Relaxed structures from a DFT study of the I2 stacking fault on (0001) in a random wurtzite Ga0.75Sc0.25N alloy

They can include metastable forms and reference structures, such as a clean host or a free molecule. Learned potentials proposed many of the starting structures, and made any amorphous part.

The alloy (54 Ga, 72 N and 18 Sc atoms), relaxed in r2SCAN:
144
Lattice="9.8221 -5.6708 0 0 11.3416 0 0 1.8903 15.6737" pbc="T T T"
Sc 6.487 3.759 0.244
Sc 9.783 3.753 0.19
Sc 4.872 6.655 0.242
Ga 8.198 -4.688 0.316
Ga 6.606 -1.936 0.294
Ga 8.164 0.89 0.31
Ga 1.69 1.021 0.334
Ga 4.898 0.966 0.343
Ga 3.238 3.786 0.31
Ga 1.598 6.575 0.29
Ga 3.249 9.418 0.317
Ga 0.043 3.782 0.366
N 6.598 -2.069 2.223
N 3.218 9.287 2.237
N 8.152 1.038 2.287
N 1.69 1.054 2.273
N 4.894 1.082 2.317
N 3.292 3.84 2.282
N 9.689 3.752 2.254
N 6.517 3.858 2.313
N 1.62 6.6 2.258
N 4.904 6.586 2.327
N 8.196 6.582 2.277
N 0.12 3.745 2.352
Sc 4.908 -1.013 2.746
Sc 8.183 -0.967 2.885
Ga 0.015 1.843 2.883
Ga 3.247 1.994 2.938
Ga 6.537 2.006 2.889
Ga 4.907 4.743 2.943
Ga 8.149 4.72 2.936
Ga 1.697 4.762 2.937
Ga 3.267 7.494 2.93
Ga 6.557 7.47 2.93
Ga 0.008 7.592 2.877
Sc 1.594 10.388 2.855
N 9.788 -3.964 4.831
N 4.905 -1.083 4.828
N 6.534 2.043 4.818
N 0.138 7.666 4.82
N 3.15 1.975 4.915
N 4.923 4.749 4.896
N 8.187 4.708 4.905
N 1.734 4.844 4.909
N 6.552 7.486 4.889
N 3.319 7.567 4.881
N 1.676 10.381 4.943
N 8.089 -0.984 4.977
Sc 4.917 0.92 5.398
Sc 8.219 1.053 5.446
Sc 0.039 3.694 5.419
Ga 6.481 -1.997 5.52
Ga 1.596 0.897 5.515
Ga 3.311 3.844 5.519
Ga 6.539 3.837 5.528
Ga 4.903 6.606 5.518
Ga 8.164 6.557 5.526
Ga 1.691 6.721 5.504
Ga 3.288 9.421 5.523
Ga 0.027 9.496 5.533
N 6.448 -2.024 7.477
N 5.075 0.847 7.474
N 1.56 0.875 7.467
N 8.231 1.11 7.506
N 0.014 3.666 7.476
N 3.372 3.819 7.463
N 6.531 3.797 7.496
N 9.803 3.845 7.506
N 4.865 6.597 7.482
N 8.131 6.582 7.498
N 1.634 6.817 7.453
N 3.291 9.471 7.494
Sc 8.147 -0.917 8.005
Sc 3.335 1.833 8.047
Sc 1.656 4.819 8.038
Ga 9.79 -3.86 8.095
Ga 4.934 -0.999 8.13
Ga 6.579 1.923 8.142
Ga 4.929 4.745 8.134
Ga 8.145 4.717 8.124
Ga 6.481 7.485 8.114
Ga 3.288 7.612 8.127
Ga 0.012 7.675 8.139
Ga 1.647 10.372 8.105
N 4.988 -0.99 10.109
N 8.217 -0.831 10.101
N 0.011 1.837 10.064
N 3.385 1.812 10.127
N 6.543 1.894 10.122
N 4.854 4.707 10.106
N 8.056 4.666 10.09
N 1.624 4.875 10.116
N 6.421 7.459 10.078
N 3.279 7.574 10.105
N 0.002 7.651 10.107
N 1.749 10.343 10.074
Sc 8.125 -2.839 10.676
Ga 3.359 -0.062 10.713
Ga 6.584 0.019 10.738
Ga 9.82 0.113 10.734
Ga 4.93 2.838 10.745
Ga 8.152 2.82 10.74
Sc 1.694 2.878 10.712
Ga 6.469 5.62 10.745
Ga 3.266 5.714 10.74
Ga 1.666 8.499 10.729
Ga 4.894 8.484 10.745
Sc 9.807 5.574 10.762
N 8.135 -2.894 12.732
N 3.337 -0.094 12.674
N 6.66 -0.04 12.715
N 8.157 2.818 12.715
N 4.918 2.924 12.708
N 3.262 5.714 12.708
N 6.508 5.652 12.742
N 0.02 5.811 12.706
N 1.63 8.504 12.701
N 4.906 8.499 12.74
N 1.72 2.91 12.774
N 9.751 5.607 12.882
Ga 6.565 -1.908 13.336
Ga 6.552 3.769 13.348
Ga 4.875 6.614 13.33
Ga 3.243 9.423 13.322
Sc 9.81 -1.827 13.399
Sc 1.69 0.943 13.398
Sc 4.97 0.947 13.408
Ga 8.221 0.964 13.38
Ga 9.794 3.689 13.371
Ga 3.324 3.859 13.37
Ga 8.114 6.612 13.358
Ga 1.649 6.651 13.359
N 6.631 -1.848 15.282
N 6.548 3.637 15.307
N 9.781 3.614 15.313
N 3.306 3.814 15.345
N 1.63 6.595 15.34
N 4.78 6.595 15.269
N 8.123 6.73 15.293
N 3.125 9.499 15.274
N 8.218 0.909 15.388
N 4.921 0.927 15.527
N 1.715 1.035 15.466
N 0.028 3.808 15.468

The alloy (54 Ga, 72 N and 18 Sc atoms), relaxed in r2SCAN:
144
Lattice="9.8221 -5.6708 0 0 11.3416 0 1.637 -0.9451 15.6831" pbc="T T T"
Sc 6.486 3.76 0.241
Sc 9.786 3.755 0.193
Sc 4.872 6.655 0.238
Ga 8.201 -4.691 0.309
Ga 6.603 -1.938 0.287
Ga 8.162 0.896 0.302
Ga 1.691 1.02 0.334
Ga 4.894 0.965 0.338
Ga 3.238 3.786 0.304
Ga 1.6 6.579 0.284
Ga 3.252 9.42 0.319
Ga 0.046 3.779 0.353
N 6.591 -2.071 2.215
N 3.222 9.289 2.241
N 9.948 -1.929 2.336
N 8.15 1.044 2.278
N 1.691 1.052 2.272
N 4.891 1.082 2.311
N 9.694 3.75 2.26
N 3.295 3.841 2.275
N 6.519 3.855 2.311
N 1.622 6.604 2.253
N 4.905 6.588 2.322
N 8.199 6.58 2.269
Sc 4.91 -1.009 2.754
Ga 9.838 -3.827 2.876
Sc 8.186 -0.967 2.853
Ga 9.829 1.916 2.878
Ga 3.248 1.997 2.936
Ga 6.534 2.001 2.889
Ga 4.91 4.746 2.936
Ga 8.151 4.719 2.934
Ga 1.698 4.764 2.923
Ga 3.269 7.492 2.933
Ga 6.561 7.468 2.922
Sc 1.597 10.389 2.859
N 9.79 -3.956 4.823
N 4.9 -1.075 4.836
N 6.526 2.031 4.823
N 9.953 1.977 4.826
N 8.089 -0.99 4.933
N 3.145 1.985 4.918
N 8.188 4.706 4.903
N 1.733 4.849 4.888
N 4.932 4.757 4.886
N 6.565 7.485 4.88
N 3.322 7.56 4.89
N 1.67 -0.963 4.951
Sc 9.86 -1.964 5.404
Sc 4.898 0.926 5.42
Ga 6.49 -1.994 5.498
Ga 1.588 0.902 5.513
Sc 8.207 1.027 5.451
Ga 6.538 3.832 5.519
Ga 9.842 3.807 5.525
Ga 3.311 3.868 5.502
Ga 4.924 6.611 5.52
Ga 8.177 6.557 5.526
Ga 1.691 6.711 5.514
Ga 3.286 9.416 5.522
N 6.452 -2.018 7.445
N 3.378 3.884 7.436
N 9.838 -1.982 7.457
N 3.282 -1.882 7.493
N 1.541 0.879 7.468
N 5.004 0.868 7.508
N 8.186 1.052 7.518
N 6.531 3.786 7.485
N 9.789 3.801 7.497
N 4.92 6.615 7.488
N 8.166 6.577 7.503
N 1.633 6.8 7.474
Sc 3.276 1.918 8.036
Ga 9.796 -3.813 8.113
Ga 4.933 -1.006 8.106
Sc 8.138 -0.966 8.067
Ga 6.546 1.913 8.143
Ga 9.792 1.954 8.141
Ga 8.145 4.696 8.111
Sc 1.653 4.806 8.079
Ga 4.952 4.764 8.132
Ga 6.546 7.506 8.126
Ga 3.319 7.593 8.117
Ga 1.623 10.362 8.07
N 1.664 10.358 10.044
N 6.628 -3.827 10.103
N 9.851 -3.669 10.077
N 5.039 -1.035 10.072
N 9.703 1.848 10.111
N 6.484 1.879 10.116
N 3.251 2.036 10.113
N 8.061 4.633 10.074
N 4.914 4.741 10.111
N 3.394 7.513 10.079
N 8.179 -0.952 10.181
N 1.63 4.818 10.171
Ga 8.223 -2.826 10.75
Sc 3.352 0.034 10.692
Ga 6.564 0.004 10.745
Ga 8.102 2.793 10.747
Ga 1.632 2.944 10.747
Ga 4.893 2.88 10.742
Ga 3.303 5.67 10.747
Ga 6.533 5.65 10.748
Sc 9.772 5.664 10.663
Ga 5.007 8.449 10.703
Ga 9.781 -0.008 10.774
Sc 1.633 8.427 10.764
N 8.308 -2.892 12.722
N 9.791 -0.01 12.745
N 6.542 0.09 12.71
N 8.141 2.819 12.744
N 4.892 2.88 12.711
N 1.653 2.962 12.719
N 9.775 5.607 12.722
N 3.272 5.675 12.716
N 6.544 5.664 12.742
N 4.983 8.421 12.667
N 3.366 0.061 12.757
N 1.571 8.446 12.883
Ga 6.507 3.779 13.333
Ga 4.887 6.595 13.326
Ga 8.208 6.588 13.34
Sc 3.335 -1.896 13.405
Sc 6.618 -1.889 13.406
Ga 9.859 -1.873 13.39
Ga 8.178 0.936 13.355
Sc 1.633 0.993 13.396
Ga 4.956 1.024 13.373
Ga 3.282 3.818 13.363
Ga 9.752 3.773 13.358
Ga 1.61 6.531 13.381
N 8.271 -4.688 15.286
N 8.178 0.805 15.312
N 11.419 0.784 15.322
N 4.939 0.978 15.347
N 3.267 3.762 15.343
N 6.416 3.76 15.272
N 9.761 3.892 15.295
N 4.766 6.669 15.278
N 9.853 -1.926 15.398
N 6.557 -1.908 15.524
N 3.355 -1.801 15.475
N 1.668 0.968 15.466

The alloy (54 Ga, 72 N and 18 Sc atoms), relaxed in r2SCAN:
144
Lattice="9.8221 -5.6708 0 0 11.3416 0 -1.637 -0.9451 15.6874" pbc="T T T"
Sc 6.486 3.76 0.241
Sc 9.785 3.757 0.192
Sc 4.872 6.656 0.234
Ga 8.202 -4.688 0.31
Ga 6.608 -1.935 0.289
Ga 8.16 0.895 0.3
Ga 1.689 1.018 0.327
Ga 4.896 0.966 0.336
Ga 3.236 3.784 0.299
Ga 1.596 6.581 0.281
Ga 3.248 9.419 0.314
Ga 0.041 3.779 0.352
N 3.218 -2.053 2.235
N 6.598 -2.067 2.217
N 1.622 6.604 2.249
N 8.198 -4.759 2.272
N 8.15 1.044 2.275
N 1.687 1.052 2.263
N 4.893 1.086 2.308
N 0.12 3.744 2.335
N 3.296 3.839 2.27
N 6.52 3.857 2.313
N 4.907 6.587 2.32
N -0.129 9.422 2.259
Sc 4.908 -1.007 2.739
Ga 6.559 -3.869 2.924
Sc 1.597 -0.951 2.857
Sc 8.186 -0.961 2.866
Ga 0.017 1.846 2.876
Ga 3.244 1.994 2.927
Ga 6.537 2.004 2.89
Ga 4.909 4.745 2.939
Ga 8.152 4.721 2.935
Ga 1.698 4.762 2.916
Ga 3.27 7.492 2.926
Ga 0.008 7.587 2.876
N 4.893 -1.07 4.819
N -0.03 1.719 4.824
N 6.532 2.038 4.825
N 0.138 7.647 4.823
N 6.558 -3.845 4.884
N 1.677 -0.958 4.946
N 3.138 1.976 4.9
N 8.193 4.71 4.907
N 1.737 4.841 4.878
N 4.928 4.752 4.895
N 3.327 7.56 4.882
N 8.089 -0.975 4.951
Sc 4.895 0.93 5.405
Sc 0.04 3.711 5.406
Ga 8.174 -4.774 5.517
Ga 6.478 -1.974 5.497
Ga 3.29 -1.927 5.516
Ga 1.588 0.902 5.522
Sc 8.214 1.045 5.468
Ga 3.304 3.845 5.498
Ga 6.543 3.837 5.524
Ga 4.921 6.609 5.524
Ga 1.702 6.7 5.502
Ga 0.036 9.48 5.519
N 6.43 -1.978 7.445
N 3.362 3.82 7.432
N 8.153 -4.743 7.49
N 3.288 -1.895 7.485
N 1.531 0.872 7.484
N 5.006 0.864 7.484
N 8.212 1.089 7.542
N 0.013 3.698 7.458
N 6.544 3.796 7.499
N 4.916 6.601 7.502
N 1.662 6.768 7.453
N 0.001 9.473 7.487
Ga 6.532 -3.791 8.104
Ga 1.653 -0.993 8.092
Ga 4.901 -0.985 8.128
Sc 8.136 -0.938 8.05
Ga -0.044 1.868 8.112
Sc 3.274 1.857 8.087
Ga 6.533 1.912 8.138
Ga 4.918 4.727 8.113
Ga 8.19 4.714 8.083
Sc 1.661 4.78 8.094
Ga 0.041 7.627 8.135
Ga 3.316 7.586 8.125
N 8.205 4.687 10.048
N 6.585 -3.663 10.066
N 1.766 -1.035 10.06
N 4.909 -0.957 10.114
N 6.41 1.848 10.107
N -0.024 2.024 10.075
N 4.789 4.641 10.081
N 0.12 7.522 10.097
N 3.359 7.522 10.102
N 8.173 -0.862 10.153
N 3.202 1.87 10.18
N 1.635 4.742 10.195
Ga 4.956 -2.823 10.732
Ga 8.188 -2.73 10.733
Sc 0.078 0.029 10.674
Ga 3.294 -0.013 10.747
Sc 6.499 5.674 10.669
Ga 1.735 8.452 10.707
Ga 6.506 -0.01 10.751
Ga 4.822 2.797 10.766
Sc 8.168 2.754 10.762
Ga 1.608 2.872 10.766
Ga 0.011 5.671 10.763
Ga 3.26 5.658 10.771
N 5.037 -2.886 12.707
N 8.207 -2.712 12.707
N 6.51 -0.015 12.727
N 0.094 0.061 12.741
N 3.277 0.066 12.714
N 1.606 2.868 12.731
N 6.503 5.612 12.727
N -0.017 5.679 12.73
N 1.709 8.419 12.67
N 4.865 2.821 12.758
N 3.275 5.669 12.76
N 8.111 2.776 12.881
Ga 3.227 3.777 13.339
Ga 1.606 6.593 13.33
Ga 4.939 6.595 13.345
Sc 8.187 -4.678 13.395
Sc 3.346 -1.902 13.417
Ga 6.588 -1.875 13.379
Ga 4.904 0.932 13.355
Ga 8.146 0.862 13.382
Ga 1.686 1.01 13.373
Ga 0.004 3.818 13.372
Ga 6.476 3.778 13.365
Sc 0.057 9.445 13.396
N 4.999 -4.683 15.291
N 4.904 0.805 15.312
N 8.139 0.787 15.323
N 1.666 0.974 15.348
N -0.011 3.762 15.35
N 3.14 3.759 15.277
N 6.486 3.896 15.302
N 1.489 6.668 15.281
N 6.58 -1.925 15.389
N 3.285 -1.91 15.536
N 0.08 -1.801 15.466
N -1.606 0.97 15.465

The alloy (54 Ga, 72 N and 18 Sc atoms), relaxed in r2SCAN:
144
Lattice="9.8221 -5.6708 0 0 11.3416 0 1.637 0.9451 15.6922" pbc="T T T"
Ga 8.207 -4.688 0.304
Ga 6.609 -1.936 0.286
Ga 8.172 0.913 0.282
Ga 1.685 1.005 0.321
Ga 4.895 0.967 0.338
Ga 0.047 3.773 0.345
Ga 3.243 3.776 0.291
Sc 6.502 3.774 0.261
Sc 9.796 3.77 0.269
Ga 1.598 6.584 0.275
Sc 4.875 6.651 0.266
Ga 3.237 9.418 0.294
N 6.598 -2.068 2.214
N 1.62 6.603 2.247
N 3.205 9.293 2.222
N 9.948 -1.934 2.331
N 1.69 1.044 2.263
N 4.895 1.086 2.315
N 8.16 1.054 2.264
N 3.3 3.834 2.267
N 9.706 3.765 2.314
N 6.528 3.865 2.326
N 4.906 6.59 2.341
N 8.202 6.586 2.274
Sc 4.906 -1.01 2.725
Sc 8.191 -0.96 2.846
Ga 9.842 -3.828 2.884
Ga 9.834 1.914 2.888
Ga 3.246 1.993 2.934
Ga 6.544 2.004 2.885
Ga 4.907 4.743 2.942
Ga 1.701 4.758 2.91
Ga 3.263 7.499 2.925
Ga 6.565 7.476 2.93
Sc 1.61 10.398 2.905
Ga 8.153 4.734 2.96
N 9.794 -3.957 4.842
N 4.891 -1.075 4.811
N 6.539 2.038 4.816
N 9.959 1.977 4.832
N 8.086 -0.987 4.927
N 3.146 1.979 4.921
N 8.192 4.717 4.927
N 1.74 4.838 4.872
N 4.93 4.753 4.89
N 6.558 7.496 4.889
N 3.317 7.566 4.878
N 1.673 10.39 4.99
Sc 9.861 -1.957 5.404
Sc 4.912 0.924 5.398
Ga 6.478 -1.976 5.495
Sc 8.213 1.029 5.451
Ga 6.54 3.834 5.522
Ga 9.848 3.806 5.541
Ga 3.311 3.859 5.507
Ga 4.91 6.612 5.511
Ga 8.166 6.571 5.542
Ga 1.699 6.694 5.5
Ga 3.294 9.415 5.528
Ga 1.594 0.913 5.553
N 6.423 -1.984 7.445
N 3.387 3.861 7.443
N 1.65 6.757 7.445
N 9.836 -1.974 7.454
N 1.554 0.893 7.529
N 5.057 0.868 7.481
N 8.218 1.054 7.512
N 6.543 3.79 7.485
N 9.805 3.792 7.518
N 4.881 6.609 7.475
N 8.128 6.6 7.525
N 3.288 9.454 7.494
Sc 3.346 1.895 8.047
Ga 9.771 -3.801 8.105
Ga 4.906 -0.976 8.137
Sc 8.128 -0.962 8.058
Ga 6.591 1.918 8.137
Ga 9.845 1.917 8.122
Ga 8.158 4.706 8.105
Sc 1.664 4.772 8.105
Ga 4.957 4.761 8.127
Ga 6.465 7.545 8.105
Ga 3.282 7.586 8.119
Ga 1.643 10.352 8.086
N 9.777 -3.665 10.049
N 8.108 4.663 10.048
N 1.719 10.319 10.032
N 4.898 -0.925 10.121
N 9.853 1.729 10.071
N 6.589 1.891 10.107
N 3.404 1.97 10.118
N 4.932 4.748 10.097
N 3.25 7.522 10.086
N 6.382 7.633 10.054
N 8.124 -0.948 10.159
N 1.664 4.697 10.199
Sc 1.655 0.968 10.623
Ga 9.783 -1.834 10.742
Ga 8.203 0.919 10.73
Ga 4.967 0.974 10.722
Sc 9.826 3.705 10.701
Ga 6.529 3.76 10.733
Ga 4.862 6.616 10.724
Sc 8.096 6.644 10.661
Ga 3.293 9.396 10.705
Ga 6.494 -1.887 10.751
Ga 3.337 3.811 10.764
Ga 1.657 6.567 10.762
N 6.499 -1.981 12.722
N 9.717 -1.825 12.707
N 1.561 0.928 12.702
N 4.973 1.035 12.691
N 8.293 1.003 12.702
N 3.384 3.834 12.726
N 6.592 3.788 12.709
N 1.657 6.581 12.734
N 4.897 6.593 12.694
N 3.249 9.34 12.669
N 9.833 3.785 12.811
N 8.143 6.611 12.759
Ga 8.165 -2.848 13.339
Sc 3.292 -0.007 13.333
Ga 6.512 5.661 13.328
Ga 4.864 8.45 13.319
Sc 6.612 0.001 13.414
Ga 9.846 0.021 13.373
Ga 8.21 2.835 13.363
Sc 1.626 2.885 13.365
Ga 4.97 2.882 13.359
Ga 3.3 5.677 13.369
Ga 9.777 5.689 13.35
Ga 1.63 8.447 13.358
N 8.264 -2.799 15.295
N 8.171 2.715 15.327
N 4.935 2.852 15.343
N 6.426 5.648 15.276
N 9.793 5.782 15.302
N 1.611 8.389 15.316
N 4.779 8.541 15.28
N 9.858 -0.026 15.392
N 3.339 0.079 15.424
N 3.268 5.654 15.35
N 6.558 -0.016 15.544
N 1.67 2.859 15.452

The alloy (54 Ga, 72 N and 18 Sc atoms), relaxed in r2SCAN:
144
Lattice="9.8221 -5.6708 0 0 11.3416 0 -1.637 0.9451 15.6896" pbc="T T T"
Ga 8.208 -4.701 0.293
Ga 6.612 -1.95 0.285
Ga 8.168 0.903 0.285
Ga 1.687 1.014 0.333
Ga 4.897 0.97 0.336
Ga 0.05 3.77 0.345
Ga 3.246 3.789 0.293
Sc 6.499 3.768 0.259
Sc 9.781 3.762 0.274
Ga 1.592 6.59 0.269
Sc 4.879 6.654 0.275
Ga 3.234 9.42 0.31
N 6.6 -2.077 2.212
N 1.616 6.606 2.245
N 3.208 9.292 2.235
N 8.157 1.049 2.266
N 1.69 1.051 2.272
N 4.896 1.089 2.313
N 0.127 3.735 2.33
N 3.301 3.841 2.268
N 6.529 3.865 2.326
N 4.908 6.591 2.349
N 8.202 6.578 2.268
N -0.126 9.43 2.318
Sc 4.909 -1.011 2.721
Sc 8.191 -0.965 2.843
Ga 0.017 1.842 2.885
Ga 3.248 1.999 2.933
Ga 6.544 2.004 2.885
Ga 4.909 4.744 2.945
Ga 1.7 4.761 2.911
Ga 3.262 7.498 2.928
Ga 6.568 7.471 2.935
Ga 0.008 7.582 2.893
Sc 1.605 10.398 2.894
Ga 8.15 4.732 2.969
N 4.891 -1.076 4.809
N -0.032 1.712 4.842
N 6.539 2.038 4.815
N 0.133 7.647 4.838
N 8.087 -0.992 4.922
N 3.145 1.98 4.917
N 8.191 4.717 4.937
N 1.738 4.839 4.874
N 4.93 4.754 4.892
N 6.559 7.494 4.895
N 3.316 7.566 4.88
N 1.669 -0.953 4.982
Sc 4.91 0.925 5.392
Sc 0.038 3.711 5.404
Ga 6.478 -1.975 5.495
Ga 1.594 0.911 5.547
Sc 8.209 1.022 5.451
Ga 6.537 3.832 5.525
Ga 3.312 3.859 5.505
Ga 4.908 6.612 5.515
Ga 1.698 6.696 5.5
Ga 3.289 9.417 5.524
Ga 0.027 9.476 5.548
Ga 8.166 6.572 5.552
N 6.424 -1.977 7.445
N 3.391 3.86 7.439
N 1.649 6.762 7.444
N 3.281 -1.882 7.491
N 1.558 0.891 7.519
N 5.058 0.872 7.47
N 8.211 1.043 7.511
N 0.016 3.69 7.455
N 6.536 3.787 7.486
N 4.878 6.612 7.481
N 8.128 6.604 7.542
N -0.016 9.461 7.533
Sc 3.35 1.895 8.044
Ga 4.9 -0.97 8.124
Sc 8.137 -0.971 8.072
Ga -0.035 1.865 8.114
Ga 6.588 1.914 8.14
Ga 8.149 4.701 8.1
Sc 1.669 4.775 8.089
Ga 4.953 4.761 8.134
Ga 0.014 7.575 8.117
Ga 3.278 7.597 8.121
Ga 6.458 7.555 8.108
Ga 1.644 10.362 8.1
N 8.088 4.653 10.037
N 4.89 -0.916 10.098
N 6.594 1.882 10.111
N -0.009 1.993 10.061
N 3.439 1.977 10.111
N 4.927 4.754 10.108
N 0.012 7.372 10.064
N 3.244 7.544 10.089
N 6.372 7.653 10.059
N 1.722 10.346 10.057
N 8.16 -0.98 10.177
N 1.691 4.711 10.174
Sc 8.092 6.641 10.615
Sc -0.009 9.357 10.649
Ga 6.484 -1.855 10.736
Ga 8.188 0.888 10.742
Sc 1.706 0.996 10.669
Ga 4.982 0.959 10.732
Ga 6.518 3.755 10.738
Ga 1.651 6.576 10.747
Ga 4.855 6.63 10.72
Ga 3.296 9.416 10.724
Ga 0.027 3.825 10.752
Ga 3.332 3.807 10.765
N 6.433 -1.827 12.695
N 8.202 0.907 12.722
N 5.022 0.989 12.702
N 0.097 3.83 12.723
N 3.333 3.797 12.736
N 6.55 3.778 12.723
N 1.632 6.606 12.712
N 4.871 6.609 12.69
N 8.097 6.605 12.696
N -0.034 9.36 12.736
N 3.236 9.365 12.702
N 1.688 1.035 12.756
Ga 4.942 2.827 13.345
Ga 8.163 2.775 13.344
Ga 3.249 5.671 13.324
Ga 6.496 5.678 13.309
Ga 1.596 8.464 13.333
Ga 4.89 8.484 13.317
Sc 8.163 -2.783 13.363
Sc -0.001 0.008 13.38
Sc 3.338 -0.003 13.429
Ga 6.575 0.015 13.371
Ga 1.696 2.898 13.372
Ga 0.026 5.68 13.36
N 4.993 -2.812 15.277
N 4.906 2.711 15.313
N 8.14 2.715 15.305
N -0.007 5.658 15.344
N 3.161 5.658 15.274
N 6.508 5.766 15.264
N 1.512 8.545 15.294
N 6.585 -0.036 15.389
N -1.605 2.854 15.45
N 1.662 2.866 15.352
N 0.051 0.081 15.471
N 3.287 -0.02 15.558

The alloy (54 Ga, 72 N and 18 Sc atoms), relaxed in r2SCAN:
144
Lattice="9.8221 -5.6708 0 0 11.3416 0 0 -1.8903 15.692" pbc="T T T"
Ga 8.2 -4.699 0.303
Ga 6.607 -1.947 0.282
Ga 8.175 0.916 0.287
Ga 1.692 1.007 0.328
Ga 4.907 0.969 0.335
Ga 3.248 3.781 0.288
Sc 6.505 3.773 0.259
Sc 9.793 3.775 0.263
Ga 1.591 6.596 0.276
Sc 4.867 6.649 0.272
Ga 3.235 9.423 0.299
Ga 0.05 3.774 0.355
N 6.596 -2.075 2.21
N 3.203 -2.047 2.226
N 8.197 -4.763 2.273
N 1.694 1.042 2.268
N 4.901 1.087 2.311
N 8.162 1.056 2.268
N 0.127 3.737 2.34
N 3.301 3.838 2.265
N 9.702 3.766 2.31
N 6.53 3.867 2.326
N 1.616 6.609 2.25
N 4.903 6.591 2.346
Sc 4.906 -1.011 2.722
Sc 8.188 -0.962 2.839
Ga 6.562 -3.869 2.933
Sc 1.607 -0.945 2.908
Ga 0.019 1.839 2.879
Ga 3.25 1.995 2.929
Ga 6.545 2.007 2.885
Ga 4.908 4.744 2.944
Ga 1.702 4.762 2.912
Ga 3.261 7.502 2.929
Ga 0.011 7.59 2.895
Ga 8.152 4.732 2.969
N 9.791 -3.963 4.835
N 4.891 -1.077 4.809
N 6.538 2.039 4.815
N 0.135 7.651 4.841
N 6.556 -3.849 4.892
N 8.086 -0.99 4.919
N 3.146 1.979 4.912
N 8.191 4.716 4.938
N 1.738 4.841 4.876
N 4.929 4.755 4.892
N 3.316 7.568 4.882
N 1.67 -0.957 4.992
Sc 4.91 0.925 5.39
Sc 8.209 1.024 5.447
Sc 0.037 3.708 5.394
Ga 8.165 -4.768 5.547
Ga 6.48 -1.977 5.492
Ga 3.294 -1.926 5.532
Ga 1.594 0.912 5.543
Ga 6.536 3.832 5.525
Ga 3.31 3.856 5.502
Ga 4.907 6.613 5.518
Ga 1.7 6.699 5.505
Ga 0.024 9.478 5.556
N 6.431 -1.985 7.441
N 0.014 3.681 7.446
N 3.385 3.853 7.434
N 8.125 -4.734 7.531
N 3.29 -1.882 7.5
N 1.557 0.891 7.509
N 5.058 0.869 7.468
N 8.21 1.048 7.507
N 6.531 3.786 7.486
N 9.801 3.795 7.544
N 4.874 6.612 7.486
N 1.651 6.764 7.453
Sc 3.346 1.888 8.043
Ga 6.459 -3.791 8.113
Ga 9.786 -3.815 8.115
Ga 1.65 -0.976 8.092
Ga 4.919 -0.972 8.125
Sc 8.141 -0.97 8.059
Ga 6.585 1.913 8.14
Ga 8.137 4.714 8.099
Sc 1.662 4.767 8.082
Ga 4.943 4.759 8.128
Ga 0.012 7.577 8.119
Ga 3.279 7.598 8.139
N 1.735 -0.993 10.042
N 8.058 4.684 10.036
N 6.367 -3.693 10.067
N 9.817 -3.701 10.063
N 4.94 -0.92 10.099
N 6.586 1.882 10.114
N 3.437 1.964 10.108
N 4.898 4.748 10.096
N 0.01 7.389 10.068
N 3.243 7.552 10.119
N 8.18 -0.965 10.16
N 1.661 4.689 10.165
Sc 9.796 3.719 10.609
Sc 8.085 -4.68 10.654
Ga 3.329 -1.885 10.707
Ga 6.54 -1.864 10.749
Ga 4.977 0.95 10.738
Ga 8.19 0.902 10.743
Sc 1.716 0.981 10.69
Ga 6.494 3.761 10.717
Ga 1.637 6.556 10.739
Ga 4.851 6.61 10.737
Ga 0.003 3.796 10.757
Ga 3.305 3.796 10.755
N 8.081 -4.656 12.743
N 3.328 -1.793 12.674
N 6.642 -1.847 12.717
N 4.971 0.949 12.716
N 8.196 0.946 12.73
N 0.015 3.737 12.736
N 3.274 3.762 12.722
N 6.51 3.771 12.689
N 9.745 3.763 12.688
N 1.611 6.516 12.697
N 4.864 6.528 12.712
N 1.725 0.991 12.781
Ga 9.808 -0.059 13.337
Ga 6.584 -0.004 13.347
Ga 4.889 2.824 13.319
Ga 8.139 2.845 13.308
Ga 3.228 5.621 13.329
Ga 6.522 5.648 13.328
Sc 1.651 8.51 13.334
Sc 9.797 -5.631 13.403
Sc 4.959 -2.835 13.416
Ga 8.208 -2.815 13.393
Ga 3.338 0.05 13.364
Ga 1.662 2.846 13.384
N 6.618 -5.651 15.289
N 6.548 -0.117 15.316
N 9.786 -0.108 15.302
N 3.308 0.018 15.348
N 4.8 2.815 15.271
N 8.15 2.938 15.264
N 3.141 5.714 15.289
N 8.221 -2.86 15.409
N 1.701 -2.75 15.426
N 1.631 2.829 15.364
N 4.922 -2.852 15.545
N 0.029 0.018 15.483
